Relaxed structures from a DFT study of the aqueous cleavage of the Si-Si bond of Si(SiH3)F2-SiH3 (a cluster model of silicon) by H2F3⁻; 3 further explicit waters

They can include metastable forms and fragments. Learned potentials proposed many of the starting structures.

The reactants' complex (5 F, 14 H, 3 O and 3 Si atoms, charge -1, singlet), relaxed in B3LYP-D4 in a continuum of water:
25
pbc="F F F"
F 2.337 0.869 1.43
Si 1.115 1.889 1.062
F 1.967 3.305 1.003
Si -0.343 2.153 2.88
Si 0.358 1.567 -1.136
F -0.134 -0.214 1.173
F 3.475 -1.752 -0.474
F -2.386 -0.648 0.808
O -2.542 -1.251 -1.851
O 1.171 -2.241 0.085
O -0.235 -2.696 -2.192
H -1.748 2.062 2.41
H -0.154 3.483 3.522
H -0.093 1.102 3.898
H -1.126 1.556 -1.151
H 0.868 0.287 -1.683
H 0.822 2.675 -2.016
H 2.503 -1.937 -0.24
H -1.386 -0.441 0.983
H -2.488 -0.402 -2.318
H -2.539 -1.01 -0.899
H 0.661 -2.413 -0.751
H 0.716 -1.474 0.515
H 0.244 -2.31 -2.942
H -1.063 -2.158 -2.115

The products' complex (5 F, 14 H, 3 O and 3 Si atoms, charge -1, singlet), relaxed in B3LYP-D4 in a continuum of water:
25
pbc="F F F"
F 2.733 0.627 1.12
Si 1.287 0.979 0.282
F 0.596 -0.385 0.904
Si 1.207 3.072 1.336
Si -2.33 0.314 2.283
F 1.326 -3.404 -1.861
F -0.161 1.287 -0.606
F 2.06 0.677 -1.15
O -0.818 -2.643 -0.182
O 1.097 -1.271 -2.967
O -1.393 -0.679 -2.111
H 0.003 3.875 1
H 2.409 3.864 0.954
H 1.248 2.892 2.813
H -3.592 0.617 3.007
H -1.421 1.479 2.398
H -1.698 -0.88 2.894
H -0.092 -3.055 -0.691
H 0.145 -1.034 -2.777
H 1.603 -0.606 -2.461
H -0.372 -1.961 0.35
H 1.264 -2.498 -2.343
H -1.365 -1.413 -1.454
H -1.096 0.097 -1.594
H -2.641 0.05 0.859

An intermediate (5 F, 14 H, 3 O and 3 Si atoms, charge -1, singlet), relaxed in B3LYP-D4 in a continuum of water:
25
pbc="F F F"
F -1.298 0.553 -2.926
Si -1.21 -0.31 -1.421
F 0.362 -0.752 -1.796
Si -2.902 -1.841 -1.999
Si -1.51 1.718 -0.263
F 2.697 -1.869 1.42
F -1.022 -1.231 0.109
F 2.71 2.007 0.344
O 0.633 -0.993 2.175
O 1.208 1.588 2.59
O 2.792 -0.178 -0.648
H -2.397 -3.242 -1.927
H -4.026 -1.739 -1.024
H -3.477 -1.64 -3.357
H -1.579 1.59 1.218
H -0.408 2.67 -0.582
H -2.777 2.365 -0.71
H 2.841 -0.839 0.085
H 1.726 1.838 1.794
H 0.786 -0.018 2.339
H 1.754 -1.487 1.779
H -0.005 -1.051 1.422
H 0.421 2.153 2.568
H 2.741 1.069 -0.092
H 1.94 -0.362 -1.097

An intermediate (5 F, 14 H, 3 O and 3 Si atoms, charge -1, singlet), relaxed in B3LYP-D4 in a continuum of water:
25
pbc="F F F"
F -0.014 -0.553 1.265
Si -1.062 -0.72 -0.149
F -2.091 -1.747 0.778
Si -2.56 -0.771 -2.043
Si 0.305 -2.524 -1.001
F 0.059 0.447 -0.983
F -1.915 0.686 0.478
F 3.262 1.612 1.206
O -0.736 2.615 1.85
O 1.088 2.453 0.117
O 2.552 -0.602 1.657
H -2.133 0.034 -3.237
H -3.969 -0.315 -1.784
H -2.731 -2.157 -2.596
H -0.248 -3.904 -0.782
H 0.476 -2.444 -2.491
H 1.717 -2.616 -0.487
H 2.973 0.599 1.406
H 1.957 2.18 0.54
H -1.28 1.902 1.43
H -1.276 3.42 1.807
H 0.72 1.638 -0.37
H 0.393 2.626 0.875
H 2.943 -1.235 1.032
H 1.57 -0.622 1.483

An intermediate (5 F, 14 H, 3 O and 3 Si atoms, charge -1, singlet), relaxed in B3LYP-D4 in a continuum of water:
25
pbc="F F F"
F 2.01 2.286 2.209
Si 1.242 0.891 1.958
F 1.418 0.195 3.419
Si 2.209 -0.512 0.376
Si -1.452 -2.194 0.948
F -0.327 1.222 1.977
F 2.593 3.364 -1.181
F 0.929 1.945 -0.256
O -2.918 0.661 0.214
O -1.101 1.217 -1.481
O -0.821 -1.155 -2.504
H 2.736 -1.72 1.058
H 3.347 0.23 -0.22
H 1.239 -0.899 -0.664
H -0.845 -2.832 -0.313
H -0.118 -1.986 1.665
H -1.824 -3.511 1.623
H 1.895 2.767 -0.794
H -0.865 -1.762 -1.737
H -2.595 -0.257 0.511
H -3.766 0.497 -0.23
H -0.256 1.514 -0.976
H -1.857 1.048 -0.79
H 0.05 -1.321 -2.9
H -0.923 0.31 -1.91
